Relaxed point defects in Y4N2Te2S (C2/m)

Each is one defect in a periodic cell, named by the atoms that it adds and removes. Nearby atoms may have rearranged, and its site needn't be the most stable one. Unless it was free, the lattice is the bulk crystal's, which may come from another functional.

One interstitial H atom (HN12S6Te12Y24, charge -1), loosely relaxed in r2SCAN:
55
Lattice="-6.92 0 -7.8049 -6.9597 0 7.8498 0 12.0679 0" pbc="T T T"
S -6.918 8.044 -7.785
N -7.378 2.012 -5.001
Y -6.152 4.026 -4.995
N -7.343 6.053 -4.995
Y -6.108 8.045 -4.975
N -7.342 10.038 -4.994
Y -6.152 12.065 -4.995
Y -7.758 2.011 -2.807
N -6.562 4.042 -2.812
Y -7.761 6.038 -2.802
N -6.547 8.045 -2.786
Y -7.76 10.051 -2.8
N -6.561 12.047 -2.813
Te -3.105 2.006 -1.912
Te -3.107 6.06 -1.867
Te -3.106 10.038 -1.863
Te -10.046 0.009 -1.812
Te -10.042 4.017 -1.816
Te -10.053 8.042 -1.826
Y -12.209 2.013 -1.071
Y -5.251 4.031 -1.115
Y -5.282 8.046 -1.06
Y -5.25 12.057 -1.116
Y -12.179 6.034 -1.02
Y -12.18 10.056 -1.019
S -6.784 2.007 -0.132
S -0.026 4.032 -0.001
S -6.944 6.02 0.025
S -6.937 10.072 0.024
S -0.026 12.057 -0.001
Y -1.725 2.01 1.087
Y -1.704 6.037 1.1
Y -8.631 8.053 1.145
Y -1.704 10.052 1.102
Y -8.601 0.158 1.212
Y -8.597 3.856 1.211
Te -3.846 0.003 1.891
Te -10.972 2.009 1.87
Te -3.842 4.016 1.888
Te -10.745 6.01 1.92
Te -3.817 8.043 1.888
Te -10.757 10.082 1.924
H -8.214 2.018 1.967
Y -6.234 2.01 2.83
N -7.294 4.13 2.892
Y -6.108 6.059 2.875
N -7.346 8.044 2.853
Y -6.112 10.031 2.874
N -7.292 11.964 2.891
N -6.59 2.009 5.039
Y -7.758 4.056 5.047
Y -7.76 8.046 5.048
Y -7.758 12.034 5.047
N -6.537 6.062 5.077
N -6.536 10.026 5.078

One interstitial H atom (HN24S12Te24Y48, charge +1), relaxed in r2SCAN:
109
Lattice="-13.8796 0 0.0449 -0.0397 0 15.6546 6.92 12.0679 7.8049" pbc="T T T"
Te -10.78 2 1.944
N -0.407 2 2.789
N -7.336 4.016 2.831
Y 0.817 4.037 2.803
Y -6.122 2.006 2.852
H -12.378 0.481 4.832
N -6.563 2.002 5.041
Y -0.828 2.081 4.975
Y -7.775 4.014 5.018
N 0.376 4.015 5.004
N -6.573 6.024 5.041
Y -0.838 6.043 4.987
N -13.302 0.052 5.068
Te -10.104 1.98 6.009
Te -3.126 4.023 5.951
Te -10.08 6.02 5.968
Te -3.14 8.043 5.953
Y -5.258 1.999 6.737
Y 1.666 4.031 6.729
Y -5.278 6.029 6.744
Y 1.659 8.04 6.727
Y -5.281 10.046 6.747
S -0.011 2.007 7.833
S -6.951 4.01 7.845
S -0.022 6.029 7.823
S -6.971 8.039 7.849
S -0.024 10.051 7.829
Y -1.712 0.002 8.939
Y -1.703 4.026 8.934
Y -8.642 6.015 8.945
Y -1.705 8.045 8.928
Y 5.194 10.032 8.894
Y -1.706 12.063 8.935
Y -8.619 2.011 8.956
Te -3.839 2.011 9.715
Te -10.784 4.011 9.737
Te -3.846 6.032 9.717
Te 3.095 8.022 9.701
Te -3.861 10.054 9.737
Te 3.097 12.066 9.696
Y -6.2 12.055 10.499
N -0.411 4.022 10.639
N -0.415 8.047 10.636
N -0.412 12.064 10.638
N -7.34 2.007 10.663
Y 0.797 2.019 10.672
Y -6.134 4.016 10.685
N -7.348 6.027 10.654
Y 0.795 6.034 10.658
Y -6.141 8.023 10.652
N -7.363 10.075 10.65
Y 0.8 10.054 10.655
Y -7.799 2.005 12.848
Y -0.857 4.026 12.825
Y -7.793 6.023 12.841
N 0.356 6.038 12.845
Y -0.85 8.047 12.825
Y -7.721 10.017 12.837
N 0.363 10.058 12.846
Y -0.851 12.061 12.824
N 0.346 2.006 12.851
N -6.589 4.018 12.869
N -6.57 8.05 12.854
Te 3.86 12.063 13.732
Te -3.16 2.012 13.775
Te -10.096 4.021 13.804
Te -3.154 6.035 13.77
Te 3.819 8.06 13.751
Te -3.165 10.07 13.823
Y 1.657 6.041 14.543
Y 1.665 10.062 14.543
Y -12.239 2.014 14.597
Y -5.3 4.016 14.577
Y -5.276 8.021 14.578
Y -5.218 12.047 14.86
S -0.04 4.028 15.65
S -6.985 2.008 15.68
S -6.978 6.031 15.673
S -0.022 8.05 15.65
S -6.962 10.059 15.672
S -0.021 12.065 15.655
Y -1.759 2.032 16.735
Y -1.717 6.043 16.747
Y -8.664 4.013 16.777
Y -8.665 8.032 16.78
Y -1.697 10.046 16.76
Te 3.077 6.024 17.522
Te -3.862 8.043 17.542
Te 3.086 10.05 17.521
Te -3.865 4.035 17.552
Te -3.816 12.061 17.666
N 6.52 12.063 18.434
Y -6.165 6.028 18.509
N -0.426 6.037 18.456
N -7.371 8.042 18.484
Y 0.789 8.047 18.489
Y -6.161 10.042 18.525
N -0.417 10.055 18.467
Y 0.792 12.065 18.497
Y 6.053 12.064 20.615
Y -7.824 8.035 20.671
N 0.332 8.041 20.674
N -6.616 10.05 20.7
Y -0.878 10.054 20.652
N 0.329 12.063 20.678
Te 3.76 10.047 21.586
Te -3.177 12.065 21.643
Y 1.618 12.064 22.385
S 6.836 12.061 23.428

One interstitial H atom (HN24S12Te24Y48, atomic moments summing to 0.6 μB), relaxed in r2SCAN:
109
Lattice="-13.8796 0 0.0449 -0.0397 0 15.6546 6.92 12.0679 7.8049" pbc="T T T"
Y -8.623 0.003 1.123
Te -3.821 -0.001 1.902
Te -10.768 2.011 1.91
N -7.333 0.002 2.83
N -0.393 2.013 2.808
N -7.336 4.023 2.83
Y 0.816 4.022 2.832
Y -13.064 0.004 2.878
Y -6.125 2.013 2.853
Y -7.779 0.002 5.017
N -6.57 2.013 5.039
Y -0.839 2.014 4.996
Y -7.781 4.022 5.016
N 0.37 4.023 5.02
N -6.569 6.031 5.039
Y -0.839 6.031 4.996
N -13.511 0.002 5.064
Te -3.138 0.002 5.95
Te -10.077 2.016 5.975
Te -3.123 4.022 5.995
Te -10.08 6.03 5.973
Te -3.137 8.044 5.958
Y -5.277 2.01 6.742
Y 1.652 4.021 6.734
Y -5.281 6.031 6.742
Y 1.664 8.04 6.723
Y -5.279 10.061 6.746
Y -12.218 0.004 6.769
S -0.019 2.004 7.832
S -0.016 6.04 7.833
S -6.956 8.047 7.85
S -0.017 10.058 7.826
S -6.95 4.022 7.851
Y -8.632 2.007 8.948
Y -8.631 6.035 8.949
Y -1.682 8.051 8.92
Y 5.242 10.066 8.903
Y -1.712 4.022 9.005
Te -3.853 1.979 9.705
Te -10.76 4.019 9.734
Te -3.844 6.058 9.724
Te 3.116 8.056 9.695
Te -3.838 10.058 9.723
N -0.273 4.021 10.605
N -0.398 8.052 10.63
N -7.347 2.011 10.661
Y 0.844 1.976 10.66
Y -6.138 4.018 10.689
N -7.344 6.032 10.661
Y 0.848 6.065 10.66
Y -6.149 8.053 10.689
N -7.353 10.062 10.66
Y 0.801 10.065 10.661
H -2.537 4.14 11.086
Y -7.798 2.01 12.847
N 0.344 2.002 12.831
Y -0.876 4.024 12.763
Y -7.798 6.032 12.847
N 0.345 6.042 12.831
Y -0.86 8.045 12.815
Y -7.801 10.061 12.846
N 0.349 10.058 12.845
N -6.587 4.021 12.872
N -6.597 8.048 12.872
Te -10.101 0.003 13.799
Te -3.16 2.011 13.793
Te -10.111 4.024 13.799
Te -3.159 6.038 13.801
Te 3.778 8.044 13.759
Te -3.16 10.061 13.78
Y 1.625 6.033 14.543
Y -12.255 2.013 14.587
Y -5.294 4.022 14.58
Y -5.3 8.047 14.576
Y 1.642 10.052 14.551
S -0.052 4.023 15.643
S -0.043 0.001 15.653
S -6.981 2.011 15.678
S -6.981 6.032 15.678
S -0.043 8.043 15.652
S -6.978 10.053 15.676
S -0.038 12.063 15.652
Y 5.23 12.061 16.726
Y -1.725 2.013 16.755
Y -8.664 4.022 16.776
Y -1.725 6.031 16.756
Y -8.665 8.042 16.778
Y -1.717 10.048 16.752
Te 3.073 6.028 17.522
Te 3.079 10.048 17.525
Te -3.848 12.053 17.543
Te -3.856 4.021 17.569
Te -3.86 8.042 17.559
N 6.518 12.058 18.434
Y -6.164 6.031 18.507
N -0.432 6.031 18.463
N -7.373 8.041 18.485
Y 0.777 8.04 18.487
Y -6.161 10.047 18.509
N -0.433 10.05 18.463
Y 0.773 12.06 18.49
Y -0.879 10.052 20.649
Y 6.059 12.067 20.619
Y -7.819 8.043 20.671
N 0.331 8.042 20.673
N -6.611 10.053 20.695
N 0.326 12.063 20.675
Te 3.762 10.054 21.585
Y 1.622 12.065 22.379

One interstitial H atom (HN12S6Te12Y24, charge +1), loosely relaxed in HSE06:
55
Lattice="-6.92 0 -7.8049 -6.9597 0 7.8498 0 12.0679 0" pbc="T T T"
Y -6.168 12.059 -5.149
N -7.335 2.01 -5.014
Y -6.119 4.042 -4.998
N -7.322 6.042 -5.006
Y -6.108 8.028 -5
N -7.32 10.08 -5
H -5.437 0.513 -3.008
N -6.355 0.061 -2.785
Y -7.76 2.091 -2.832
N -6.566 4.025 -2.804
Y -7.767 6.046 -2.823
N -6.545 8.057 -2.804
Y -7.689 10.019 -2.818
Te -3.123 6.023 -1.865
Te -9.99 0.004 -1.816
Te -3.155 1.975 -1.826
Te -10.059 4.029 -1.832
Te -10.042 8.063 -1.841
Te -3.136 10.087 -1.804
Y -12.201 2.014 -1.08
Y -5.275 4.033 -1.087
Y -12.203 6.045 -1.077
Y -5.254 8.023 -1.085
Y -12.199 10.06 -1.08
Y -5.199 12.054 -0.799
S -0.041 0.001 -0.026
S -6.952 2.009 0.029
S -0.007 4.023 -0.007
S -6.958 6.035 0.014
S -0.008 8.052 -0.003
S -6.938 10.069 0.015
Y -8.653 0.007 1.148
Y -1.715 2.045 1.092
Y -8.637 4.023 1.134
Y -1.694 6.034 1.093
Y -8.639 8.044 1.127
Y -1.719 10.026 1.105
Te -10.8 2.021 1.906
Te -3.857 4.034 1.869
Te -10.779 6.028 1.882
Te -3.854 8.025 1.875
Te -10.792 10.062 1.901
Te -3.802 0.011 1.99
N -7.341 0 2.829
N -7.357 4.026 2.839
N -7.357 8.052 2.832
Y -6.155 2.022 2.866
Y -6.158 6.037 2.857
Y -6.149 10.049 2.868
N -6.592 2.01 5.045
Y -7.786 4.031 5.022
N -6.588 6.039 5.04
Y -7.792 8.044 5.019
N -6.587 10.058 5.043
Y -7.788 12.066 5.007

One interstitial H atom (HN12S6Te12Y24, atomic moments summing to 0.6 μB), loosely relaxed in HSE06:
55
Lattice="-6.92 0 -7.8049 -6.9597 0 7.8498 0 12.0679 0" pbc="T T T"
N -7.334 2.011 -4.98
Y -6.137 4.017 -4.952
N -7.33 6.029 -4.982
Y -6.139 8.047 -4.953
N -7.336 10.054 -4.985
Y -6.138 12.063 -4.957
Y -7.776 2.009 -2.796
N -6.573 4.018 -2.771
Y -7.773 6.029 -2.798
N -6.579 8.044 -2.776
Y -7.777 10.055 -2.801
N -6.578 12.063 -2.777
Te -3.129 2.011 -1.829
Te -10.068 4.028 -1.778
Te -3.129 6.035 -1.823
Te -10.076 8.033 -1.81
Te -3.132 10.051 -1.844
Te -10.075 12.063 -1.817
Y -12.235 2.015 -1.071
Y -5.286 4.021 -1.066
Y -12.238 6.024 -1.071
Y -5.28 8.043 -1.081
Y -12.22 10.054 -1.062
Y -5.278 12.066 -1.083
S -6.955 1.997 0.036
S -0.023 4.02 0.001
S -6.956 6.04 0.036
S -0.016 8.039 0.006
S -6.956 10.055 0.027
S -0.02 12.066 0.005
Y -1.698 2.009 1.117
Y -1.698 6.029 1.118
Y -8.624 8.048 1.131
Y -1.693 10.053 1.109
Y -8.632 12.06 1.132
Y -8.646 4.015 1.194
Te -10.801 1.987 1.892
Te -3.838 4.022 1.888
Te -10.787 6.039 1.909
Te -3.84 8.053 1.876
Te -10.788 10.047 1.899
Te -3.84 12.052 1.876
N -7.231 4.02 2.812
N -7.342 8.048 2.836
N -7.345 12.061 2.836
Y -6.108 1.979 2.863
Y -6.107 6.06 2.861
Y -6.147 10.056 2.865
H -9.509 4.125 3.273
N -6.598 1.997 5.033
Y -7.808 4.021 4.969
N -6.595 6.04 5.033
Y -7.795 8.043 5.017
N -6.592 10.054 5.044
Y -7.797 12.064 5.017

One interstitial H atom (HN12S6Te12Y24, charge -1), relaxed in HSE06:
55
Lattice="-6.92 0 -7.8049 -6.9597 0 7.8498 0 12.0679 0" pbc="T T T"
S -6.916 8.044 -7.783
Y -6.162 0 -4.99
N -7.382 2.012 -4.997
Y -6.161 4.023 -4.991
N -7.339 6.051 -4.997
Y -6.117 8.045 -4.97
N -7.339 10.04 -4.996
Y -7.753 2.011 -2.807
N -6.562 4.039 -2.813
Y -7.752 6.035 -2.808
N -6.551 8.044 -2.786
Y -7.751 10.053 -2.807
N -6.563 12.049 -2.812
Te -3.095 2.01 -1.904
Te -3.101 6.055 -1.854
Te -3.1 10.04 -1.853
Te -10.037 0.006 -1.784
Te -10.039 4.02 -1.791
Te -10.041 8.044 -1.811
Y -5.261 0.001 -1.117
Y -12.214 2.013 -1.079
Y -5.259 4.022 -1.118
Y -5.285 8.046 -1.069
Y -12.182 6.037 -1.026
Y -12.181 10.054 -1.025
S -6.799 2.012 -0.121
S -0.025 4.034 -0.004
S -6.935 6.024 0.019
S -6.935 10.067 0.02
S -0.026 12.056 -0.004
Y -1.718 2.01 1.093
Y -1.697 6.034 1.104
Y -1.698 10.054 1.106
Y -8.601 0.147 1.213
Y -8.6 3.876 1.211
Y -8.623 8.046 1.152
Te -3.847 0.005 1.866
Te -10.973 2.011 1.853
Te -3.848 4.017 1.863
Te -10.759 6.006 1.914
Te -3.823 8.044 1.868
Te -10.762 10.081 1.916
H -8.208 2.006 1.992
Y -6.236 2.01 2.839
N -7.295 4.126 2.887
Y -6.12 6.054 2.878
N -7.34 8.046 2.854
Y -6.12 10.037 2.877
N -7.294 11.966 2.889
N -6.597 2.009 5.04
Y -7.751 4.057 5.038
Y -7.747 8.045 5.044
Y -7.75 12.032 5.04
N -6.537 6.06 5.078
N -6.535 10.027 5.078

One N vacancy (N13S7Te14Y28), relaxed in r2SCAN:
62
Lattice="6.92 0 7.8049 -0.0397 0 15.6546 6.9795 -14.0792 -15.6771" pbc="T T T"
Y 6.058 -11.896 -10.677
S 6.962 -12.09 -7.897
Y 5.29 -10.061 -6.763
Y 7.768 -12.064 -5.018
N 6.565 -10.067 -5.042
Y 6.123 -10.063 -2.855
Y 6.11 -6.07 -2.866
N 7.335 -12.076 -2.834
N 7.326 -8.059 -2.835
Te 10.737 -10.022 -1.927
Te 3.797 -4.057 -1.905
Y 8.634 -12.079 -1.129
Y 8.596 -8.035 -1.106
Y 1.695 -2 -1.107
S 6.941 -10.072 -0.01
S 6.934 -6.029 -0.026
S 0.006 0 0.028
Y 5.268 -8.044 1.067
Y 5.27 -4.018 1.064
Te 10.054 -12.07 1.84
Te 10.063 -8.044 1.854
Te 3.123 -6.035 1.876
Te 3.114 -2.01 1.863
N 6.559 -12.113 2.833
Y 7.776 -10.03 2.806
N 6.557 -8.037 2.782
Y 7.761 -6.024 2.806
N 6.545 -4.013 2.785
Y 0.827 0 2.753
N 7.291 -10.025 4.986
Y 6.09 -8.01 4.961
N 7.306 -6.02 4.992
Y 6.104 -4.017 4.972
N 7.315 -2.003 4.993
Te 10.72 -12.093 5.905
Te 10.733 -8.06 5.909
Te 3.794 -6.019 5.931
Te 3.78 -1.986 5.927
Y 8.585 -10.056 6.708
Y 8.576 -6.044 6.721
Y 1.766 0 6.938
S 6.914 -8.05 7.802
S 6.921 -4.007 7.818
Y 12.207 -12.062 8.887
Y 5.248 -6.035 8.895
Y 5.267 -2.017 8.909
Te 10.042 -10.069 9.676
Te 3.103 -4.01 9.699
Te 3.103 0 9.733
Y 7.742 -8.055 10.634
N 6.537 -6.042 10.61
Y 7.756 -4.049 10.634
N 6.539 -1.966 10.661
N 7.271 -4.054 12.813
Y 5.998 -2.184 12.805
Te 3.848 0 13.736
Y 8.565 -4.023 14.535
S 6.903 -1.989 15.585
Y 5.231 0 16.711
N 6.508 0 18.434
Y 7.709 -2.015 18.464
Y 6.068 0 20.615
